Relaxed structures: amorphous SiO2/HfO2 with an oxide layer of 75% Dy and 25% Mg

Each slab has the added oxide between SiO2 below and HfO2 above. Learned potentials melted, quenched and relaxed it. DFT then relaxed only its middle, for up to 12 steps.

A slab (Dy6Hf24Mg2O107Si24), relaxed in r2SCAN:
163
Lattice="10.5 0 0 0 10.5 0 0 0 29" pbc="T T F"
O 0.8 4.905 5.31
O 2.121 7.28 5.293
O 3.674 9.359 5.599
O 4.831 1.484 5.703
O 0.813 2.128 5.655
O 10.127 7.461 5.665
O 3.021 3.514 5.77
Si 0.868 6.426 5.877
O 6.137 9.443 5.934
Si 1.425 3.586 6.058
O 0.05 10.174 6.068
Si 4.831 10.38 6.177
Si 3.241 7.932 6.265
O 5.405 4.219 6.443
O 4.287 6.705 6.45
Si 4.372 2.923 6.459
Si 9.913 8.779 6.618
O 6.742 6.724 6.686
Si 0.687 0.964 6.805
O 8.355 8.876 6.848
Si 6.857 8.357 6.93
Si 5.452 5.758 7.057
O 2.126 0.716 7.547
O 1.055 6.288 7.496
O 1.073 3.748 7.633
O 2.691 8.242 7.783
O 4.603 10.493 7.77
O 10.264 1.556 8.028
O 4.023 2.496 8.002
O 0.096 8.623 8.08
Si 3.498 0.993 8.4
Si 1.317 7.613 8.386
O 6.269 8.581 8.416
O 5.309 5.519 8.663
Si 0.381 2.865 8.788
O 7.697 0.468 9.027
O 9.281 3.025 9.343
Si 6.909 9.623 9.631
Si 8.656 1.537 9.845
O 1.359 7.05 9.88
O 3.212 0.742 9.95
O 7.425 4.828 9.962
Si 6.157 5.749 9.97
O 1.26 3.094 10.099
O 9.777 0.582 10.521
O 7.774 8.675 10.572
O 5.79 10.353 10.621
O 7.786 2.301 11.001
O 5.734 6.669 11.118
O 2.763 8.842 11.07
Si 8.082 3.916 11.207
Si 1.538 7.795 11.315
Si 2.821 10.445 11.309
O 0.198 8.686 11.551
O 9.44 4.615 11.65
Si 10.426 10.296 11.761
O 1.419 0.446 11.918
Dy 1.041 4.375 11.861
Si 5.56 0.188 12.199
O 3.941 0.173 12.44
O 6.913 4.153 12.363
O 1.852 6.63 12.371
Dy 7.271 7.701 12.426
O 5.755 1.688 12.812
O 6.305 9.581 13.108
O 9.517 10.402 13.061
Si 6.671 2.921 13.429
O 0.524 3.194 13.614
O 2.753 4.398 13.667
O 5.764 6.97 13.906
O 8.029 2.375 14.004
Dy 3.595 6.454 14.063
O 8.637 8.024 14.317
O 5.653 3.503 14.55
Si 1.761 3.538 14.625
Mg 4.356 1.986 14.667
O 8.321 5.323 14.893
O 3.604 8.529 14.926
Hf 9.556 10.078 14.977
Mg 6.239 5.341 15.103
O 2.514 2.277 15.324
Dy 9.377 3.302 15.306
Dy 5.929 8.929 15.254
Si 8.56 6.841 15.417
O 1.026 9.45 15.425
O 10.31 1.29 15.493
O 4.758 0.394 15.736
O 0.927 4.406 15.758
O 4.492 5.752 15.937
Si 2.305 8.57 15.875
O 7.774 10.338 15.857
O 1.925 7.008 16.061
O 7.152 7.018 16.294
O 9.655 6.917 16.606
Dy 1.344 0.883 16.897
O 8.748 2.37 17.313
Hf 0.901 5.758 17.336
O 2.738 9.406 17.306
O 6.414 4.375 17.529
O 6.06 9.309 17.539
O 9.78 10.054 17.614
Hf 4.567 0.267 17.66
O 9.636 4.725 17.725
Hf 7.972 0.613 17.775
O 2.612 4.596 17.756
Hf 4.515 5.45 17.84
Hf 7.894 5.856 17.945
O 6.054 1.491 18.122
O 3.215 1.624 18.174
O 0.774 2.15 18.615
O 6.037 6.548 18.726
O 3.548 6.939 18.732
O 0.845 7.405 18.696
Hf 9.642 3.191 19.111
O 8.303 7.403 19.114
Hf 9.851 8.743 19.115
Hf 2.47 3.226 19.18
Hf 6.454 3.151 19.193
Hf 2.591 8.492 19.232
Hf 6.374 8.396 19.251
O 4.506 4.036 19.525
O 8.076 1.959 19.617
O 4.443 9.592 19.592
O 7.927 9.816 19.576
O 0.878 4.475 19.701
O 7.937 4.57 19.661
O 1.007 9.785 19.739
O 2.709 3.316 21.306
O 6.206 3.318 21.308
O 9.708 3.313 21.31
O 2.708 8.564 21.322
O 6.207 8.566 21.322
O 9.707 8.562 21.321
O 2.709 0.59 21.509
O 6.211 0.591 21.512
O 9.709 0.585 21.514
O 2.708 5.842 21.507
O 6.214 5.842 21.512
O 9.711 5.84 21.508
Hf 0.959 4.728 21.792
Hf 4.46 4.73 21.792
Hf 7.961 4.728 21.795
Hf 0.96 9.976 21.805
Hf 4.459 9.978 21.805
Hf 7.958 9.976 21.808
Hf 2.71 2.067 22.891
Hf 6.21 2.066 22.893
Hf 9.71 2.062 22.894
Hf 2.71 7.309 22.901
Hf 6.211 7.311 22.903
Hf 9.711 7.308 22.901
O 0.96 0.918 23.324
O 4.46 0.919 23.322
O 7.96 0.917 23.327
O 0.962 3.357 23.263
O 4.456 3.358 23.263
O 7.955 3.355 23.265
O 0.959 6.162 23.323
O 4.459 6.163 23.321
O 7.965 6.162 23.326
O 0.96 8.604 23.277
O 4.458 8.604 23.277
O 7.955 8.602 23.279

A slab (Dy6Hf24Mg2O107Si24), relaxed in r2SCAN:
163
Lattice="10.5 0 0 0 10.5 0 0 0 29" pbc="T T F"
O 8.537 1.519 5.265
O 7.627 9.33 5.301
O 7.318 6.586 5.367
O 8.149 4.062 5.54
O 9.685 7.836 5.497
O 0.241 3.421 5.607
O 1.026 5.926 5.771
Si 9.214 2.897 5.924
O 5.529 4.662 5.912
Si 8.112 7.9 5.931
Si 7.677 0.293 5.995
Si 7.079 5.138 6.101
O 2.837 4.144 6.159
Si 0.442 7.311 6.35
O 6.146 0.677 6.429
Si 1.261 4.443 6.409
O 1.574 8.473 6.615
Si 4.309 4.074 6.837
O 4.557 2.524 7.15
O 8.451 0.153 7.413
O 9.367 2.627 7.522
O 7.882 7.853 7.552
Si 5.653 1.527 7.748
O 7.405 5.312 7.693
O 10.353 6.924 7.8
O 3.285 7.091 7.913
O 0.984 4.418 8.028
Si 2.449 8.462 7.999
Si 8.473 1.536 8.282
O 4.376 4.827 8.272
O 3.362 9.729 8.347
O 7.002 2.208 8.351
Si 7.291 6.694 8.541
O 5.745 7.101 8.69
Si 4.351 6.326 8.848
O 5.253 0.626 9.018
Si 0.072 7.474 9.307
O 1.519 8.296 9.364
Si 3.773 0.276 9.504
O 3.005 1.704 9.582
Si 0.547 4.524 9.599
O 9.125 0.91 9.663
O 8.018 6.596 9.943
O 9.615 8.655 9.864
O 9.719 3.725 10.092
O 0.372 6.093 10.096
O 1.813 3.928 10.399
O 3.94 6.279 10.402
Si 9.534 10.131 10.609
Si 3.003 2.906 10.693
O 4.373 3.735 10.911
O 3.65 9.961 10.888
O 0.504 10.383 11.289
Si 4.613 5.261 11.511
O 6.231 5.536 11.502
Si 7.661 6.274 11.508
Si 9.065 3.673 11.632
Mg 1.76 8.738 11.621
O 8.437 10.052 11.799
O 7.66 3.018 11.909
O 8.905 5.32 11.94
O 2.69 2.106 12.074
O 5.937 9.236 12.091
Si 4.388 9.555 12.338
O 7.874 7.577 12.411
O 10.189 3.215 12.692
Si 7.444 9.135 12.738
O 3.411 8.368 12.769
Dy 0.518 1.293 13.026
O 4.047 5.458 12.952
O 0.668 7.963 13.056
O 4.236 0.354 13.27
Si 3.531 1.792 13.481
Mg 6.741 3.629 13.529
O 4.668 2.838 13.894
Dy 9.754 5.914 14.035
O 7.537 5.38 14.282
O 7.524 9.468 14.274
O 2.189 1.708 14.383
Dy 3.169 6.752 14.428
Si 0.512 8.675 14.523
O 0.142 10.265 14.553
O 1.347 5.526 14.81
O 9.822 7.809 15.236
O 1.897 8.396 15.344
O 6.86 3.108 15.434
O 9.536 4.703 15.844
Hf 4.899 2.947 15.995
O 4.321 7.576 16.148
Hf 7.508 4.882 16.221
O 4.057 1.071 16.273
Dy 8.311 9.008 16.271
Dy 1.868 1.353 16.555
O 3.045 3.665 16.598
Hf 0.927 4.777 16.628
O 5.406 4.863 16.708
O 7.418 7.012 16.89
Hf 2.655 8.203 17.29
O 0.602 2.892 17.474
O 2.333 6.129 17.475
O 1.358 9.877 17.488
O 6.54 9.809 17.604
Hf 5.679 7.824 17.733
O 5.594 2.401 17.854
O 10.362 5.976 17.976
Hf 4.468 0.684 18.244
O 4.121 9.23 18.177
Hf 4.106 4.841 18.324
O 7.714 4.395 18.417
O 9.127 9.466 18.366
O 2.744 1.555 18.7
O 4.536 6.665 18.83
O 1.941 8.037 19.189
Dy 8.446 6.292 19.34
Hf 0.447 9.507 19.25
O 8.075 1.348 19.389
Hf 1.135 2.727 19.447
Hf 6.818 2.853 19.387
O 2.392 4.387 19.363
Hf 1.234 6.138 19.417
O 6.942 7.931 19.431
Hf 7.386 9.998 19.459
O 5.574 0.762 19.911
O 0.265 0.897 19.916
O 5.219 4.161 19.874
O 10.435 4.382 19.994
O 10.175 7.653 20.007
O 6.563 2.6 21.541
O 6.561 6.105 21.544
O 6.56 9.611 21.54
O 1.315 2.596 21.562
O 1.314 6.1 21.565
O 1.315 9.602 21.563
O 4.034 2.603 21.745
O 9.288 2.597 21.749
O 4.031 6.104 21.741
O 4.031 9.604 21.743
O 9.287 9.6 21.747
O 9.288 6.101 21.752
Hf 10.405 0.849 22.044
Hf 5.151 0.854 22.024
Hf 10.403 4.349 22.047
Hf 5.149 4.354 22.025
Hf 5.148 7.855 22.023
Hf 10.404 7.852 22.046
Hf 2.57 2.6 23.144
Hf 7.811 2.599 23.13
Hf 2.57 6.101 23.144
Hf 7.811 6.102 23.131
Hf 2.57 9.601 23.145
Hf 7.811 9.602 23.128
O 1.274 0.853 23.521
O 6.518 0.858 23.5
O 1.273 4.351 23.521
O 6.517 4.356 23.498
O 1.274 7.853 23.521
O 6.518 7.861 23.494
O 8.96 0.848 23.563
O 3.719 0.85 23.561
O 8.957 4.348 23.562
O 3.717 4.353 23.559
O 3.718 7.851 23.56
O 8.958 7.852 23.564

A slab (Dy6Hf24Mg2O107Si24), relaxed in r2SCAN:
163
Lattice="10.5 0 0 0 10.5 0 0 0 29" pbc="T T F"
O 0.289 7.352 5.316
O 8.168 8.371 5.314
O 5.524 9.154 5.446
O 7.539 0.433 5.474
O 8.546 5.795 5.524
O 2.95 8.216 5.521
O 7.878 3.098 5.85
Si 9.219 7.242 5.849
Si 7.068 9.426 5.916
O 3.415 0.221 6.176
O 9.895 1.526 6.243
O 10.325 4.081 6.221
Si 1.636 7.568 6.242
Si 4.06 9.236 6.175
Si 8.732 4.411 6.342
Si 8.265 1.59 6.351
O 1.94 2.366 6.369
Si 0.412 2.685 6.786
O 2.099 6.208 7.015
Si 2.875 1.327 7.22
O 1.203 8.597 7.432
O 9.375 7.399 7.466
O 7.112 9.356 7.548
O 4.313 8.902 7.726
O 7.849 1.303 7.93
O 4.19 2.051 7.866
O 8.316 4.594 7.886
O 6.379 6.796 8.246
Si 10.303 8.498 8.229
O 9.588 9.929 8.18
O 1.874 0.763 8.41
O 0.317 2.795 8.415
O 5.764 4.244 8.415
O 3.12 4.274 8.44
Si 2.657 5.803 8.49
Si 8.041 10.284 8.515
Si 6.985 5.279 8.649
Si 5.095 7.773 8.679
Si 4.426 3.384 8.769
O 3.954 6.67 8.945
Si 0.992 1.729 9.423
O 1.408 5.869 9.475
O 10.436 8.018 9.77
O 5.408 8.629 10.029
O 7.784 10.032 10.062
O 7.442 5.382 10.18
O 0.122 0.679 10.32
O 4.509 3.05 10.35
O 1.657 2.712 10.527
Si 0.51 6.684 10.505
O 4.49 0.569 10.952
O 9.901 5.726 11.132
Si 4.966 9.569 11.28
Si 8.475 4.934 11.351
O 8.672 3.367 11.493
Si 4.509 2.064 11.644
Si 7.854 9.461 11.574
O 1.497 7.16 11.693
Si 0.147 0.32 11.901
O 8.17 7.944 11.867
O 3.718 8.804 11.978
Si 1.669 2.823 12.148
O 6.37 9.837 12.158
O 1.19 9.662 12.27
O 9.046 10.445 12.27
O 3.141 2.217 12.537
Si 2.225 8.403 12.459
O 5.743 2.34 12.62
O 0.551 1.679 12.707
Dy 7.822 1.948 12.813
O 7.893 5.519 12.754
O 1.447 4.141 12.981
Si 7.912 7.06 13.298
O 2.26 7.822 13.936
O 6.58 7.517 14.01
O 9.28 7.302 14.14
Dy 0.652 6.052 14.162
O 7.893 2.543 14.749
Dy 1.829 2.532 15.289
Dy 6.009 3.413 15.508
O 0.417 4.36 15.52
O 4.09 10 15.53
O 1.043 0.505 15.67
O 3.991 2.358 15.712
Dy 5.832 8.716 15.664
O 7.525 4.992 15.835
Dy 2.161 9.027 15.808
O 7.675 9.771 15.777
Mg 9.07 3.669 15.89
Mg 9.259 8.416 15.875
O 0.691 7.21 16.034
Hf 4.199 0.888 17.145
O 6.219 2.016 17.202
O 9.324 1.952 17.392
O 1.954 2.271 17.41
O 5.56 4.599 17.402
O 5.858 7.247 17.415
O 9 7.199 17.415
O 3.023 7.662 17.387
O 9.603 9.79 17.386
Hf 7.726 0.428 17.524
O 2.381 4.981 17.515
O 9.319 4.666 17.614
Hf 0.484 5.807 17.606
O 5.763 10.052 17.561
Hf 7.495 5.765 17.706
O 2.522 10.249 17.713
Hf 0.625 0.63 17.823
Hf 4.095 5.917 17.981
Hf 5.826 3.132 19.014
Hf 9.424 8.418 19.034
O 4.132 1.852 19.076
Hf 9.305 3.179 19.078
Hf 2.323 3.367 19.059
Hf 5.899 8.571 19.116
Hf 2.582 8.688 19.132
O 7.708 9.598 19.083
O 0.582 4.324 19.238
O 7.487 4.318 19.172
O 0.566 7.006 19.264
O 0.676 9.573 19.266
O 7.582 1.774 19.448
O 4.088 4.392 19.401
O 0.53 1.796 19.514
O 7.547 7.059 19.517
O 4.163 7.064 19.573
O 4.235 9.59 19.584
O 2.348 8.141 21.147
O 5.855 8.139 21.149
O 9.357 8.138 21.149
O 2.356 2.893 21.152
O 5.852 2.89 21.151
O 9.355 2.888 21.151
O 2.355 0.367 21.343
O 5.854 0.363 21.341
O 9.355 0.362 21.34
O 2.353 5.615 21.342
O 5.855 5.613 21.343
O 9.354 5.61 21.338
Hf 0.605 1.483 21.634
Hf 4.105 1.484 21.635
Hf 7.605 1.48 21.633
Hf 0.603 6.732 21.631
Hf 4.104 6.731 21.63
Hf 7.606 6.73 21.631
Hf 2.354 4.147 22.735
Hf 5.854 4.145 22.734
Hf 9.354 4.146 22.733
Hf 2.353 9.395 22.731
Hf 5.854 9.396 22.731
Hf 9.354 9.395 22.732
O 0.605 2.855 23.106
O 4.105 2.856 23.108
O 7.604 2.854 23.103
O 0.604 8.104 23.105
O 4.1 8.105 23.098
O 7.606 8.104 23.101
O 0.603 0.046 23.161
O 4.105 0.045 23.16
O 7.603 0.045 23.16
O 0.602 5.297 23.16
O 4.104 5.297 23.16
O 7.606 5.296 23.161

A slab (Dy6Hf24Mg2O107Si24), relaxed in r2SCAN:
163
Lattice="10.5 0 0 0 10.5 0 0 0 29" pbc="T T F"
O 8.62 4.161 5.214
O 5.714 4.137 5.406
O 0.747 5.16 5.372
O 2.702 7.331 5.499
O 5.277 7.773 5.686
O 3.892 2.138 5.834
O 7.341 6.293 5.823
Si 7.195 4.681 5.884
Si 10.064 4.243 6.033
O 3.81 9.864 6.011
O 3.202 4.806 6.122
Si 2.022 5.938 6.088
Si 4.367 3.67 6.256
Si 3.845 8.242 6.253
O 0.061 2.708 6.383
Si 6.628 7.547 6.539
O 7.486 8.92 6.472
O 9.301 0.423 6.652
Si 3.911 0.792 6.792
Si 8.727 9.537 7.303
O 7.202 4.192 7.422
O 9.757 8.275 7.385
Si 9.943 1.676 7.507
O 9.688 4.899 7.485
O 1.394 6.51 7.471
O 2.667 0.768 7.802
O 5.21 1.019 7.788
O 4.679 3.568 7.846
O 3.847 7.892 7.857
O 6.277 7.185 8.106
Si 0.535 7.675 8.192
Si 8.517 4.153 8.342
O 1.433 8.998 8.435
O 8.979 2.593 8.458
O 0.371 0.977 8.638
Si 1.675 0.043 8.839
Si 5.148 2.332 8.774
O 8.257 10.079 8.753
Si 4.896 7.31 8.964
O 6.423 2.683 9.726
O 8.215 5.013 9.665
O 4.336 5.978 9.681
O 0.216 7.003 9.655
O 4.046 1.966 9.943
O 5.143 8.417 10.096
Si 8.591 10.088 10.318
O 2.25 0.099 10.354
O 10.146 9.945 10.618
O 7.996 1.028 10.943
O 2.064 5.472 11.004
Si 3.402 1.01 11.078
Si 3.58 5.97 11.103
Si 0.619 6.286 11.056
Si 7.039 2.319 11.209
O 7.766 9.034 11.178
Si 8.522 4.997 11.251
O 10.124 5.053 11.411
Si 4.546 8.656 11.565
O 3.336 7.528 11.666
O 4.402 10.273 11.653
O 7.871 3.608 11.776
O 7.972 6.285 12.087
O 4.53 5.231 12.184
O 0.7 7.362 12.267
O 2.885 1.739 12.381
O 6.078 1.796 12.405
Dy 0.301 9.577 12.541
O 5.448 8.258 12.816
Dy 6.949 10.181 12.757
O 8.98 0.245 13.541
Si 7.854 6.82 13.619
Mg 2.312 7.252 13.56
Si 5.051 5.3 13.735
O 2.243 9.265 13.658
Dy 4.433 1.626 14.025
O 6.502 6.005 14.104
O 7.626 8.361 14.129
O 5.213 3.806 14.293
O 9.192 6.328 14.444
O 4.03 6.323 14.523
O 5.544 10.203 14.568
O 10.328 8.807 14.681
Hf 5.368 8.284 14.925
Si 10.265 7.274 15.236
O 1.314 6.818 15.258
Hf 8.933 10.315 15.414
O 3.002 0.692 15.596
Hf 1.947 9.57 15.575
O 0.185 0.539 15.856
O 7.516 1.226 16.042
O 3.616 8.401 16.006
Dy 6.442 3.399 16.15
O 4.763 2.228 16.167
O 6.413 7.477 16.436
O 9.806 7.559 16.768
Dy 3.504 6.362 17.052
O 5.512 4.907 17.431
Hf 3.836 1.077 17.494
O 1.652 4.989 17.636
O 1.963 10.127 17.735
O 5.402 10.144 17.734
O 8.828 10.291 17.787
O 8.755 5.496 17.934
Hf 7.007 0.978 18.03
Dy 0.338 1.142 17.966
Hf 6.786 6.394 18.029
Hf 0.243 6.4 18.128
O 7.887 2.788 18.159
O 2.05 7.45 18.263
O 2.404 2.213 18.357
O 5.372 2.1 18.613
O 4.88 7.251 18.661
O 10.448 2.829 19.204
Hf 1.816 3.873 19.31
O 7.305 7.927 19.256
Mg 5.277 3.93 19.439
Hf 8.824 4.054 19.354
Hf 1.764 9.032 19.399
Hf 5.4 8.98 19.384
Hf 8.878 9.136 19.437
O 10.406 7.874 19.473
O 3.523 4.794 19.825
O 7.002 5.008 19.841
O 3.599 9.929 19.837
O 0.153 10.37 19.835
O 0.128 5.217 19.852
O 7.119 10.412 19.852
O 1.826 3.847 21.509
O 8.833 3.847 21.509
O 5.325 3.853 21.506
O 1.829 9.096 21.517
O 5.328 9.101 21.514
O 8.837 9.096 21.517
O 1.825 1.124 21.712
O 5.327 1.126 21.706
O 8.829 1.123 21.71
O 1.828 6.375 21.709
O 5.329 6.379 21.702
O 8.83 6.376 21.706
Hf 0.079 0.011 22.003
Hf 3.575 0.013 21.999
Hf 7.077 0.014 21.998
Hf 0.079 5.262 21.994
Hf 3.579 5.264 21.99
Hf 7.078 5.266 21.989
Hf 1.826 2.602 23.097
Hf 5.326 2.602 23.091
Hf 8.827 2.6 23.095
Hf 1.829 7.848 23.101
Hf 5.33 7.849 23.096
Hf 8.832 7.846 23.1
O 0.075 1.454 23.525
O 3.577 1.456 23.521
O 7.075 1.456 23.519
O 0.076 3.896 23.47
O 3.576 3.897 23.465
O 7.075 3.896 23.461
O 0.078 6.701 23.522
O 3.582 6.702 23.518
O 7.079 6.703 23.517
O 0.082 9.143 23.479
O 3.577 9.145 23.473
O 7.08 9.145 23.47

A slab (Dy6Hf24Mg2O107Si24), relaxed in r2SCAN:
163
Lattice="10.5 0 0 0 10.5 0 0 0 29" pbc="T T F"
O 6.755 5.609 5.365
O 3.919 6.022 5.355
O 9.316 6.219 5.372
O 10.026 8.776 5.371
O 8.464 3.611 5.539
O 1.366 6.71 5.538
O 8.96 0.891 5.754
Si 8.218 5.173 5.938
Si 10.4 7.28 5.939
Si 5.292 5.45 6.038
O 2.693 2.35 6.052
O 5.055 3.831 6.106
O 0.951 0.298 6.219
Si 9.948 10.167 6.222
Si 2.692 6.386 6.389
Si 8.991 2.382 6.458
O 4.995 1.237 6.746
Si 4.161 2.634 6.724
O 0.071 2.704 6.731
Si 1.38 1.749 6.817
O 3.12 7.67 7.283
O 5.401 6.365 7.405
O 5.299 9.043 7.358
O 2.547 5.173 7.483
O 8.339 5.241 7.557
O 10.437 7.407 7.57
O 9.418 9.768 7.72
O 8.08 2.36 7.812
Si 5.199 0.071 7.872
Si 4.609 7.704 7.941
O 3.86 3.095 8.246
O 1.715 1.569 8.381
O 6.625 0.3 8.58
Si 9.597 8.398 8.57
Si 3.162 4.442 8.81
O 8.208 7.57 8.839
O 3.906 0.121 8.851
Si 8.342 5.941 8.998
Si 7.36 1.64 9.069
Si 2.784 1.034 9.518
O 4.888 7.609 9.523
O 4.336 5.162 9.631
O 6.9 5.609 9.681
O 6.229 2.511 9.825
O 1.988 4.275 9.947
O 10.367 8.684 9.938
O 8.554 1.207 10.069
O 9.406 5.477 10.104
Si 5.471 6.189 10.19
O 3.609 2.011 10.533
O 2.036 10.472 10.493
Si 5.125 2.358 11.065
Si 9.229 1.105 11.495
O 0.187 1.825 11.459
Si 10.236 8.694 11.544
Si 1.898 4.645 11.552
Si 9.528 5.73 11.706
O 5.616 6.53 11.745
O 5.211 3.691 11.952
O 0.358 4.929 12.035
O 2.739 5.889 12.013
O 9.534 7.326 12.023
Si 2.348 9.881 11.96
O 9.39 10.032 11.989
O 5.706 1.234 12.091
O 1.207 8.745 12.202
O 3.747 9.287 12.428
O 2.158 3.291 12.47
O 8.442 1.817 12.699
Si 1.185 2.05 12.703
O 8.393 5.157 12.772
O 1.991 0.643 12.976
Dy 4.108 7.11 13.009
Dy 6.78 3.15 13.277
Dy 5.29 0.066 13.876
O 0.4 2.119 14.151
Si 8.399 5.544 14.418
Dy 8.862 0.789 14.656
O 4.958 8.493 14.736
O 3.955 1.228 14.819
O 8.239 7.107 14.765
O 6.785 1.561 14.875
O 10.305 9.62 14.917
O 7.273 4.548 15.004
O 9.911 5.209 14.968
O 3.595 6.058 15.258
Dy 2.094 0.737 15.369
Hf 0.092 3.541 15.709
Hf 9.351 8.307 15.918
O 9.082 2.393 16.059
O 2.039 2.946 16.122
O 2.46 9.177 16.131
Hf 3.877 7.75 16.162
O 7.98 9.723 16.212
Mg 3.576 4.376 16.293
Dy 7.056 2.674 17.039
O 5.367 4.199 17.345
O 5.483 7.798 17.541
O 0.165 8.163 17.493
O 5.946 0.612 17.732
O 0.535 0.673 17.717
O 3.002 0.815 17.698
O 0.235 3.879 17.68
Mg 6.654 5.964 17.803
O 8.093 7.464 17.883
Hf 6.923 9.357 17.902
O 2.893 7.519 18.091
Hf 1.834 9.454 18.072
Hf 1.867 2.561 18.226
O 2.892 4.356 18.183
O 7.95 4.608 18.162
O 8.502 2.161 18.797
Hf 4.475 0.76 19.194
Hf 4.541 4.041 19.246
Hf 9.477 4.072 19.19
Hf 9.639 7.771 19.179
O 8.457 9.653 19.157
Hf 9.723 0.735 19.256
Hf 4.377 7.817 19.341
O 3.257 9.561 19.52
O 5.416 5.96 19.639
O 3.27 2.381 19.651
O 5.742 2.45 19.708
O 10.34 5.945 19.66
O 0.473 9.358 19.746
O 5.747 9.358 19.71
O 0.446 2.43 19.785
O 4.458 0.68 21.393
O 9.708 0.685 21.39
O 4.462 4.181 21.393
O 9.711 4.186 21.392
O 4.464 7.686 21.396
O 9.715 7.679 21.393
O 1.733 0.68 21.586
O 6.982 0.681 21.589
O 1.737 4.181 21.588
O 6.986 4.182 21.587
O 1.741 7.68 21.587
O 6.989 7.679 21.589
Hf 0.619 2.431 21.874
Hf 5.868 2.432 21.877
Hf 0.621 5.932 21.877
Hf 5.872 5.93 21.877
Hf 0.621 9.429 21.873
Hf 5.87 9.43 21.878
Hf 3.204 0.679 22.975
Hf 8.453 0.681 22.974
Hf 3.204 4.178 22.977
Hf 8.456 4.181 22.976
Hf 3.207 7.679 22.978
Hf 8.458 7.68 22.977
O 4.495 2.43 23.345
O 9.746 2.433 23.343
O 4.499 5.928 23.346
O 9.749 5.931 23.349
O 9.748 9.433 23.341
O 2.055 2.428 23.403
O 7.305 2.433 23.404
O 2.058 5.931 23.407
O 7.309 5.93 23.406
O 2.057 9.429 23.402
O 4.499 9.432 23.351
O 7.307 9.429 23.403

A slab (Dy6Hf24Mg2O107Si24), relaxed in r2SCAN:
163
Lattice="10.5 0 0 0 10.5 0 0 0 29" pbc="T T F"
O 9.346 1.275 5.348
O 10.116 6.56 5.333
O 10.09 9.16 5.263
O 9.196 4.045 5.479
O 2.081 8.043 5.573
Si 0.441 7.893 5.845
O 7.469 5.895 6.013
Si 9.2 10.285 6.039
Si 9.087 5.543 6.124
O 7.614 9.796 6.136
O 4.703 9.292 6.163
O 5.853 1.203 6.33
Si 9.341 2.633 6.268
O 4.55 5.86 6.32
Si 3.198 8.731 6.645
Si 6.062 10.117 6.675
O 5.995 3.833 6.791
Si 6.083 5.442 6.787
O 8.076 2.392 7.248
O 0.166 2.857 7.17
O 2.293 9.936 7.239
Si 6.465 2.39 7.273
O 10.027 10.475 7.444
Si 3.392 6.002 7.521
O 0.282 7.858 7.486
O 1.754 5.787 7.588
O 9.614 5.577 7.701
O 3.493 7.612 7.798
Si 1.002 10.329 8.139
O 6.267 6.156 8.23
Si 0.398 6.431 8.297
O 6.15 9.936 8.291
O 3.85 4.76 8.491
O 1.461 1.271 8.72
Si 0.568 2.601 8.712
O 6.029 2.026 8.79
O 1.494 3.814 9.245
Si 6.6 0.555 9.403
O 0.364 9.691 9.569
O 8.175 0.095 9.736
O 8.055 7.105 9.673
O 9.896 2.5 9.817
Si 3.011 4.149 9.769
Si 6.707 6.209 9.754
O 0.162 6.655 9.877
O 7.087 4.698 10.319
O 3.634 2.922 10.534
Si 9.534 10.034 10.483
Si 9.301 7.076 10.674
O 5.784 0.549 10.76
O 2.906 5.455 10.757
O 5.725 6.861 10.848
O 9.349 8.579 11.313
Si 10.103 2.27 11.427
O 9.886 0.658 11.627
Si 7.86 4.487 11.707
O 8.916 5.83 11.733
O 8.904 3.275 11.997
O 4.942 9.047 12.086
O 0.915 2.717 12.224
Si 5.343 7.511 12.31
Si 5.768 10.446 12.253
Si 2.882 5.66 12.355
Dy 3.133 2.356 12.542
O 1.438 6.112 12.82
O 7.242 10.225 12.825
O 4.014 6.747 12.864
O 6.868 4.339 12.985
O 4.818 0.913 13.144
O 3.485 4.379 13.184
Dy 10.229 5.207 13.547
O 6.416 7.334 13.484
Dy 8.012 8.702 14.11
O 9.19 6.958 14.216
Si 7.139 3.772 14.533
Mg 4.509 5.476 14.579
O 2.936 1.932 14.747
O 6.994 2.149 14.722
O 8.6 4.298 14.973
Dy 4.735 0.904 15.37
O 6.031 4.465 15.511
Dy 1.349 0.828 15.59
O 10.004 2.033 15.579
O 2.967 5.987 15.607
O 9.711 9.873 15.6
O 0.222 5.469 15.707
O 6.806 9.926 15.733
Hf 8.322 0.99 15.811
O 3.121 9.908 15.806
Mg 8.689 6.167 15.883
Si 1.574 6.159 16.287
O 1.252 7.601 17.044
Dy 10.028 3.625 17.076
O 8.323 7.799 17.187
O 1.631 2.427 17.345
O 7.973 2.434 17.275
O 4.77 2.565 17.394
O 8.215 5.117 17.516
O 4.888 7.946 17.463
O 1.562 5.13 17.637
Hf 9.991 9.135 17.624
O 1.238 10.256 17.611
O 4.919 10.459 17.576
O 4.758 5.098 17.735
Hf 6.572 9.13 17.74
Hf 3.21 9.172 17.65
O 8.37 10.449 17.695
Hf 6.466 3.925 17.787
Hf 3.138 3.763 18.009
O 10.059 2.376 18.986
Hf 1.284 1.228 19.079
Hf 4.855 1.271 19.122
Hf 8.357 6.453 19.063
Hf 4.814 6.584 19.073
O 2.976 7.621 19.107
O 10.086 7.701 19.092
Hf 8.317 1.362 19.158
Hf 1.252 6.483 19.174
O 6.658 7.651 19.214
O 6.536 2.486 19.316
O 3.108 10.374 19.432
O 3.097 2.408 19.452
O 6.601 5.135 19.51
O 6.571 10.386 19.509
O 10.073 10.38 19.531
O 3.056 5.11 19.613
O 10.073 5.213 19.556
O 1.322 1.04 21.205
O 4.833 1.034 21.209
O 8.334 1.039 21.206
O 1.317 6.287 21.202
O 4.833 6.284 21.204
O 8.321 6.29 21.205
O 1.322 3.764 21.395
O 4.825 3.758 21.393
O 8.323 3.763 21.397
O 1.328 9.014 21.391
O 4.83 9.011 21.397
O 8.329 9.012 21.402
Hf 3.074 4.877 21.683
Hf 6.574 4.881 21.688
Hf 10.072 4.882 21.686
Hf 3.079 10.13 21.688
Hf 6.581 10.13 21.691
Hf 10.078 10.134 21.689
Hf 1.323 2.297 22.787
Hf 4.826 2.296 22.788
Hf 8.325 2.296 22.788
Hf 1.325 7.547 22.782
Hf 4.827 7.544 22.785
Hf 8.327 7.544 22.789
O 3.075 6.255 23.147
O 3.076 1.005 23.155
O 6.582 1.006 23.16
O 10.079 1.006 23.162
O 3.075 3.446 23.213
O 6.572 3.447 23.217
O 10.073 3.448 23.215
O 6.576 6.255 23.161
O 10.072 6.256 23.157
O 3.076 8.694 23.213
O 6.576 8.696 23.219
O 10.081 8.697 23.215
